Relaxed structures from a DFT study of Ga on As's site at the perfect screw dislocation in GaAs (F-43m)

They can include metastable forms and reference structures, such as a clean host or a free molecule. Learned potentials proposed many of the starting structures, and made any amorphous part.

The defect in the dipole's cell (As287Ga289, charge -2), relaxed in r2SCAN:
576
Lattice="21.2493 -19.6576 2.0034 20.655 19.6576 -2.0062 0 0 16.0337" pbc="T T T"
Ga 30.107 10.233 -0.966
As 27.776 9.466 -0.753
Ga 13.843 6.892 -0.678
As 13.846 9.342 -0.748
As 25.471 6.177 -0.56
Ga 16.158 10.181 -0.596
Ga 23.127 10.26 -0.566
As 16.155 12.634 -0.563
Ga 25.429 13.56 -0.592
As 18.514 6.122 -0.505
Ga 20.826 6.962 -0.486
As 20.813 9.419 -0.529
As 23.115 12.718 -0.507
Ga 18.461 13.478 -0.473
Ga 18.544 3.669 -0.361
As 18.439 15.931 -0.327
Ga 20.735 16.785 -0.296
Ga 40.72 0.397 0.023
As 20.662 19.234 -0.033
Ga 5.787 0.486 0.111
Ga 30.003 0.496 0.259
As 25.705 -3.655 0.378
Ga 14.121 -2.954 0.381
Ga 28.026 -2.794 0.427
As 5.687 2.925 0.383
Ga 35.962 3.627 0.454
Ga 8.002 3.701 0.617
As 11.852 -3.88 0.693
As 33.685 2.757 0.662
As 8.01 6.166 0.73
As 30.408 -6.936 0.825
Ga 11.81 -6.296 0.775
Ga 31.289 6.957 0.915
As 10.339 9.405 0.977
As 31.29 9.418 0.99
As 9.458 -6.967 1.122
Ga 10.33 6.948 1.059
Ga 32.725 -6.14 1.207
As 28.939 6.268 1.231
Ga 12.674 10.17 1.215
As 32.712 -3.683 1.276
As 12.728 2.786 1.329
Ga 28.962 3.841 1.302
Ga 26.618 10.281 1.294
As 15.02 6.089 1.373
As 17.328 9.376 1.425
As 24.299 9.453 1.422
As 26.616 12.744 1.364
Ga 14.984 13.454 1.429
Ga 7.039 -2.766 1.527
Ga 15.034 3.633 1.519
As 21.995 6.153 1.526
Ga 17.336 6.921 1.476
Ga 24.309 6.994 1.451
Ga 19.64 10.217 1.476
As 19.628 12.671 1.525
Ga 21.935 13.515 1.522
As 4.739 -3.637 1.584
Ga 35.022 -2.909 1.584
As 26.668 2.906 1.587
As 10.712 -0.566 1.66
As 19.713 2.849 1.68
Ga 22.019 3.695 1.667
As 21.901 15.967 1.679
As 34.91 -0.457 1.894
Ga 12.946 0.371 1.916
Ga 26.581 0.432 1.921
As 17.501 -0.455 2.02
As 24.313 -0.398 1.995
Ga 2.28 0.44 2.003
Ga 19.796 0.401 1.966
Ga 37.216 0.369 2.012
As 6.958 -0.33 2.093
As 20.002 -16.808 2.296
Ga 22.302 -15.954 2.308
As 22.197 -3.692 2.283
Ga 17.571 -2.906 2.272
Ga 24.502 -2.838 2.316
As 22.282 -13.498 2.445
As 19.922 -6.985 2.441
Ga 22.232 -6.143 2.441
As 15.269 -3.751 2.402
As 37.17 2.816 2.396
Ga 4.531 3.734 2.405
Ga 17.625 -12.734 2.497
Ga 24.592 -12.659 2.515
As 17.623 -10.277 2.547
As 24.594 -10.201 2.543
Ga 19.933 -9.44 2.492
Ga 15.279 -6.205 2.54
As 15.318 -13.565 2.603
As 26.915 -6.898 2.596
As 29.273 -3.61 2.588
Ga 10.611 -2.912 2.613
Ga 26.908 -9.351 2.672
As 9.176 3.016 2.719
Ga 32.487 3.655 2.747
Ga 12.964 -9.475 2.766
As 12.968 -7.024 2.777
Ga 29.248 -6.075 2.767
Ga 30.008 0.611 2.841
As 32.473 6.12 2.857
Ga 30.112 10.251 3.046
Ga 9.076 0.612 3.064
As 11.525 6.11 3.133
As 33.929 -7.046 3.202
Ga 8.288 -6.098 3.19
Ga 11.525 3.645 3.227
Ga 31.586 -2.9 3.327
As 30.136 3.017 3.26
Ga 13.846 6.914 3.337
Ga 27.78 7.022 3.283
As 13.839 9.37 3.269
As 27.78 9.477 3.277
As 8.314 -3.627 3.362
Ga 16.157 10.189 3.412
Ga 23.125 10.251 3.442
As 16.15 12.643 3.446
Ga 25.427 13.55 3.409
As 18.508 6.109 3.503
As 25.467 6.189 3.453
Ga 20.821 6.954 3.52
As 20.812 9.41 3.478
As 23.115 12.708 3.499
Ga 18.458 13.483 3.537
As 36.225 -3.751 3.563
Ga 3.543 -2.831 3.648
As 16.22 2.807 3.583
Ga 18.533 3.654 3.65
Ga 25.494 3.73 3.568
Ga 38.52 -2.904 3.697
As 23.184 2.888 3.692
As 18.431 15.937 3.685
Ga 20.728 16.79 3.718
As 27.906 -0.32 3.894
As 38.466 -0.453 3.951
As 3.388 -0.392 3.989
As 20.944 -0.426 4.001
Ga 16.265 0.37 3.965
Ga 23.218 0.437 3.977
Ga 33.894 0.354 4.037
Ga 40.751 0.4 4.005
As 20.645 19.239 3.995
As 13.936 -0.482 4.067
Ga 5.654 0.442 4.073
As 23.479 -16.769 4.288
Ga 18.819 -16.001 4.335
As 18.736 -3.727 4.291
Ga 21.037 -2.875 4.259
As 31.644 -0.555 4.284
Ga 18.76 -6.18 4.439
As 25.696 -3.635 4.383
Ga 14.077 -2.926 4.388
Ga 28.003 -2.755 4.429
As 5.709 2.91 4.393
As 18.801 -13.541 4.478
As 25.762 -13.47 4.526
Ga 21.11 -12.697 4.459
As 21.106 -10.239 4.498
Ga 23.42 -9.396 4.531
As 16.452 -7.019 4.531
As 23.413 -6.94 4.47
Ga 35.975 3.623 4.464
Ga 16.456 -9.474 4.568
Ga 25.73 -6.091 4.555
Ga 14.142 -12.757 4.651
Ga 28.075 -12.647 4.695
As 14.145 -10.304 4.721
As 28.079 -10.196 4.699
As 11.743 -3.66 4.679
As 33.673 2.778 4.654
Ga 7.997 3.837 4.678
As 30.416 -6.959 4.84
Ga 11.758 -6.146 4.777
As 7.988 6.259 4.753
Ga 30.406 -9.41 4.927
Ga 31.279 6.944 4.919
As 10.341 9.417 4.987
As 31.285 9.407 4.996
As 9.45 -6.941 5.141
Ga 10.335 6.962 5.065
Ga 32.771 -6.285 5.191
As 28.955 6.173 5.244
Ga 12.67 10.187 5.248
As 32.805 -3.872 5.267
Ga 28.965 3.703 5.341
Ga 26.603 10.295 5.305
As 12.721 2.735 5.367
As 15.018 6.065 5.378
As 17.328 9.37 5.428
As 24.293 9.45 5.434
As 26.598 12.747 5.379
Ga 14.984 13.447 5.448
Ga 7.061 -2.808 5.501
Ga 15.032 3.604 5.536
As 21.987 6.156 5.536
Ga 17.332 6.913 5.483
Ga 24.3 6.991 5.463
Ga 19.642 10.214 5.482
As 19.635 12.67 5.528
Ga 21.944 13.518 5.527
As 4.748 -3.654 5.583
Ga 35.076 -2.954 5.585
As 26.644 2.922 5.59
Ga 9.041 0.559 5.671
As 19.711 2.849 5.688
Ga 22.017 3.701 5.673
As 21.917 15.973 5.679
As 35.129 -0.505 5.931
Ga 26.729 0.475 5.864
As 17.491 -0.463 5.972
As 6.834 -0.387 6.022
As 24.422 -0.379 5.988
Ga 2.28 0.44 6.05
Ga 19.773 0.399 5.951
Ga 37.372 0.368 6.016
Ga 12.85 0.33 6.131
As 20.008 -16.808 6.301
Ga 22.306 -15.959 6.313
As 22.209 -3.682 6.299
Ga 17.559 -2.91 6.268
Ga 24.516 -2.822 6.334
As 15.259 -3.761 6.384
As 37.191 2.806 6.398
Ga 4.529 3.732 6.388
As 22.287 -13.503 6.452
Ga 17.624 -12.738 6.508
Ga 24.596 -12.659 6.525
Ga 19.935 -9.439 6.504
As 19.927 -6.982 6.454
Ga 15.275 -6.214 6.536
Ga 22.24 -6.137 6.453
As 15.313 -13.571 6.619
As 17.622 -10.278 6.56
As 24.591 -10.206 6.551
As 26.904 -6.923 6.6
As 29.228 -3.644 6.577
Ga 12.958 -9.481 6.741
Ga 26.91 -9.378 6.676
As 12.957 -7.025 6.725
As 9.171 2.872 6.651
Ga 29.228 -6.098 6.771
Ga 10.608 -3.013 6.827
Ga 32.433 3.627 6.791
As 31.643 -0.581 6.894
As 32.456 6.1 6.861
As 10.696 -0.588 7.081
As 11.509 6.104 7.135
Ga 30.105 10.236 7.054
Ga 8.267 -6.105 7.213
Ga 31.573 -3.005 7.159
Ga 11.48 3.643 7.202
As 33.916 -7.022 7.262
As 30.116 2.873 7.324
Ga 13.844 6.885 7.337
Ga 27.774 7.022 7.255
As 13.849 9.334 7.264
As 27.773 9.471 7.268
As 8.271 -3.647 7.404
Ga 16.16 10.177 7.418
Ga 25.429 13.563 7.427
As 18.513 6.122 7.514
As 25.467 6.18 7.459
Ga 20.824 6.963 7.533
As 20.812 9.419 7.49
Ga 23.126 10.261 7.452
As 16.159 12.629 7.452
As 23.115 12.718 7.512
Ga 18.465 13.474 7.541
As 36.219 -3.762 7.6
Ga 3.562 -2.825 7.649
As 16.243 2.814 7.602
Ga 25.492 3.721 7.604
Ga 38.514 -2.91 7.717
As 23.179 2.887 7.697
Ga 18.543 3.669 7.659
As 18.445 15.926 7.688
Ga 20.74 16.782 7.719
Ga 33.798 0.308 7.87
Ga 23.227 0.434 7.947
As 38.453 -0.463 8.015
As 3.492 -0.381 8.001
As 20.928 -0.421 7.992
As 27.778 -0.391 7.954
Ga 16.425 0.379 7.972
Ga 40.73 0.398 8.04
As 20.671 19.231 7.98
As 14.183 -0.504 8.057
Ga 5.792 0.486 8.126
As 23.474 -16.767 8.302
Ga 18.83 -15.996 8.343
As 18.72 -3.722 8.296
Ga 21.024 -2.87 8.263
Ga 29.989 0.557 8.312
Ga 18.75 -6.178 8.446
As 25.7 -3.654 8.395
Ga 14.121 -2.954 8.399
As 5.688 2.925 8.401
As 18.805 -13.541 8.486
As 25.764 -13.47 8.538
Ga 21.113 -12.699 8.465
As 21.107 -10.243 8.506
Ga 23.42 -9.401 8.541
As 16.438 -7.017 8.539
As 23.411 -6.948 8.48
Ga 28.021 -2.811 8.486
Ga 35.967 3.593 8.461
Ga 16.443 -9.476 8.578
Ga 25.728 -6.106 8.566
As 33.663 2.723 8.638
Ga 8.002 3.7 8.634
Ga 14.125 -12.755 8.662
Ga 28.071 -12.626 8.739
As 14.122 -10.287 8.728
As 28.078 -10.178 8.726
As 11.851 -3.88 8.712
As 8.009 6.164 8.746
As 30.407 -6.942 8.847
Ga 11.809 -6.296 8.794
Ga 30.412 -9.402 8.941
Ga 31.288 6.946 8.934
As 10.337 9.402 8.995
As 31.289 9.409 9.007
As 9.457 -6.965 9.142
Ga 10.33 6.945 9.075
Ga 32.718 -6.139 9.209
As 28.94 6.251 9.237
Ga 12.672 10.168 9.217
As 32.697 -3.665 9.303
As 12.727 2.786 9.346
Ga 28.962 3.824 9.314
Ga 26.615 10.284 9.313
As 15.019 6.09 9.391
As 17.326 9.377 9.443
As 24.297 9.454 9.441
As 26.614 12.747 9.383
Ga 14.982 13.45 9.439
Ga 7.039 -2.765 9.546
Ga 15.033 3.634 9.538
As 21.993 6.154 9.545
Ga 17.335 6.922 9.494
Ga 24.307 6.996 9.47
Ga 19.638 10.218 9.494
As 19.626 12.672 9.544
Ga 21.933 13.515 9.541
As 4.739 -3.636 9.603
Ga 35.032 -2.928 9.595
As 26.668 2.899 9.598
As 10.711 -0.566 9.677
As 19.713 2.849 9.699
Ga 22.019 3.696 9.686
As 21.899 15.968 9.698
As 34.895 -0.49 9.93
Ga 12.944 0.372 9.935
Ga 26.624 0.424 9.925
As 17.5 -0.455 10.04
As 24.344 -0.397 9.999
Ga 2.286 0.439 10.017
Ga 19.795 0.401 9.988
Ga 37.211 0.361 10.021
As 6.958 -0.329 10.111
As 20.003 -16.809 10.315
Ga 22.304 -15.955 10.327
As 22.196 -3.693 10.299
Ga 17.57 -2.907 10.29
Ga 24.501 -2.839 10.338
As 15.268 -3.753 10.42
As 37.158 2.804 10.419
Ga 4.53 3.733 10.423
As 22.281 -13.5 10.463
Ga 17.617 -12.752 10.514
Ga 24.592 -12.66 10.533
Ga 19.928 -9.448 10.509
As 19.919 -6.991 10.457
Ga 22.23 -6.145 10.458
As 15.303 -13.592 10.617
As 17.615 -10.29 10.563
As 24.593 -10.203 10.561
As 26.914 -6.901 10.615
Ga 15.278 -6.208 10.557
As 29.277 -3.617 10.613
Ga 10.61 -2.911 10.631
Ga 26.907 -9.354 10.691
As 9.176 3.017 10.737
Ga 12.963 -9.481 10.783
As 12.967 -7.029 10.793
Ga 29.247 -6.079 10.791
Ga 32.476 3.621 10.794
Ga 30.091 0.582 10.873
As 32.475 6.095 10.867
Ga 9.075 0.612 11.083
Ga 30.112 10.246 11.062
As 33.927 -7.049 11.2
Ga 8.287 -6.097 11.209
Ga 11.525 3.647 11.244
As 11.523 6.112 11.151
As 30.127 2.994 11.269
Ga 27.784 7.012 11.294
As 13.833 9.378 11.282
As 27.782 9.47 11.288
As 8.313 -3.626 11.381
Ga 31.588 -2.859 11.367
Ga 13.843 6.921 11.352
Ga 16.152 10.194 11.428
Ga 25.425 13.552 11.427
As 18.506 6.111 11.521
As 25.47 6.184 11.467
Ga 20.82 6.955 11.539
As 20.809 9.412 11.496
Ga 23.123 10.252 11.461
As 16.143 12.646 11.464
As 23.113 12.709 11.517
As 36.223 -3.761 11.58
As 16.22 2.809 11.601
Ga 25.5 3.725 11.587
Ga 18.451 13.487 11.554
Ga 38.517 -2.909 11.707
Ga 3.541 -2.831 11.666
As 23.19 2.885 11.707
Ga 18.533 3.655 11.667
As 18.423 15.94 11.703
Ga 20.721 16.791 11.735
As 27.938 -0.333 11.894
As 38.468 -0.459 11.955
As 3.387 -0.392 12.007
As 20.96 -0.425 12.013
Ga 16.264 0.371 11.983
Ga 23.242 0.433 11.987
Ga 40.749 0.397 12.01
As 20.636 19.24 12.01
As 13.935 -0.482 12.085
Ga 33.853 0.309 12.091
Ga 5.653 0.442 12.091
As 23.478 -16.771 12.306
As 18.737 -3.729 12.308
Ga 21.039 -2.875 12.276
As 31.62 -0.578 12.345
Ga 18.811 -16.008 12.353
As 25.696 -3.637 12.398
Ga 14.077 -2.927 12.405
As 5.709 2.91 12.411
As 18.794 -13.548 12.497
As 25.76 -13.473 12.543
Ga 21.105 -12.702 12.476
As 21.101 -10.244 12.515
Ga 23.415 -9.4 12.548
As 16.451 -7.024 12.546
As 23.409 -6.943 12.486
Ga 18.76 -6.183 12.456
Ga 28.011 -2.776 12.468
Ga 35.957 3.61 12.496
Ga 16.453 -9.48 12.585
Ga 25.725 -6.094 12.574
Ga 14.14 -12.771 12.671
Ga 28.073 -12.649 12.712
As 14.143 -10.315 12.736
As 28.076 -10.2 12.717
As 11.743 -3.661 12.696
As 33.663 2.752 12.696
Ga 7.996 3.838 12.695
Ga 11.758 -6.147 12.793
As 7.988 6.259 12.771
Ga 30.402 -9.41 12.944
As 30.413 -6.963 12.859
Ga 31.286 6.933 12.939
As 10.34 9.419 13.005
As 31.287 9.399 13.009
Ga 10.334 6.965 13.082
As 9.45 -6.945 13.156
Ga 32.775 -6.292 13.192
As 32.807 -3.901 13.275
As 28.961 6.167 13.252
Ga 12.668 10.194 13.266
Ga 26.605 10.29 13.318
As 12.721 2.737 13.384
Ga 28.971 3.699 13.38
As 15.015 6.072 13.394
As 17.325 9.374 13.445
As 24.294 9.447 13.449
As 26.599 12.743 13.393
Ga 7.058 -2.808 13.519
Ga 17.33 6.917 13.5
Ga 24.304 6.988 13.479
Ga 19.639 10.217 13.499
As 19.629 12.674 13.546
Ga 14.976 13.456 13.468
Ga 21.94 13.52 13.545
As 4.745 -3.652 13.602
Ga 35.062 -2.946 13.596
As 26.649 2.919 13.606
Ga 15.03 3.609 13.552
As 21.99 6.154 13.551
Ga 9.039 0.56 13.69
As 19.713 2.848 13.703
Ga 22.021 3.698 13.688
As 21.911 15.976 13.697
Ga 26.762 0.472 13.88
As 17.497 -0.463 13.986
As 35.125 -0.518 13.978
As 6.832 -0.386 14.041
As 24.444 -0.38 14
Ga 19.781 0.398 13.962
Ga 37.352 0.352 14.016
Ga 12.849 0.331 14.147
Ga 2.272 0.439 14.066
As 20 -16.813 14.319
Ga 22.298 -15.964 14.329
As 22.211 -3.683 14.315
Ga 17.561 -2.91 14.283
As 15.261 -3.761 14.4
Ga 24.52 -2.825 14.351
As 37.18 2.797 14.425
Ga 4.526 3.732 14.404
As 22.281 -13.509 14.468
Ga 17.618 -12.743 14.528
Ga 24.59 -12.666 14.541
Ga 19.932 -9.441 14.521
As 19.926 -6.984 14.471
Ga 22.239 -6.138 14.469
As 15.308 -13.58 14.641
As 17.62 -10.282 14.577
As 24.583 -10.215 14.567
As 26.891 -6.939 14.615
Ga 15.275 -6.215 14.552
As 29.24 -3.662 14.577
Ga 26.899 -9.388 14.692
As 12.958 -7.026 14.74
As 9.171 2.873 14.669
Ga 12.959 -9.483 14.756
Ga 29.207 -6.097 14.782
Ga 10.608 -3.014 14.842
Ga 31.615 -0.581 14.939
Ga 32.421 3.62 14.853
As 32.458 6.099 14.884
As 10.695 -0.588 15.098
Ga 8.267 -6.106 15.228
Ga 31.6 -2.937 15.152
Ga 11.48 3.646 15.219
As 11.509 6.106 15.152
As 33.912 -7.019 15.279
Ga 27.78 7.015 15.272
As 8.271 -3.648 15.419
As 30.098 2.877 15.366
As 36.209 -3.756 15.618
As 16.243 2.815 15.616
Ga 25.496 3.717 15.622
Ga 38.501 -2.905 15.736
Ga 3.557 -2.824 15.667
As 23.182 2.885 15.713
Ga 33.669 0.301 15.918
As 38.444 -0.458 16.028
As 3.486 -0.38 16.019
As 20.934 -0.421 16.005
As 27.745 -0.371 16.01
Ga 16.427 0.379 15.985
Ga 23.235 0.432 15.956
As 14.185 -0.504 16.071
As 23.471 -16.767 16.317
As 18.723 -3.721 16.312
Ga 21.027 -2.87 16.279
Ga 18.815 -16 16.361
As 18.804 -13.542 16.504
Ga 21.11 -12.7 16.481
As 21.105 -10.244 16.523
As 23.409 -6.949 16.497
Ga 18.751 -6.176 16.463
As 25.763 -13.471 16.554
Ga 16.444 -9.472 16.595
Ga 23.418 -9.402 16.557
As 16.439 -7.014 16.556
Ga 25.725 -6.105 16.578
Ga 14.123 -12.75 16.683
As 14.123 -10.283 16.744
As 28.077 -10.179 16.742
Ga 28.07 -12.625 16.756
Ga 30.41 -9.394 16.957
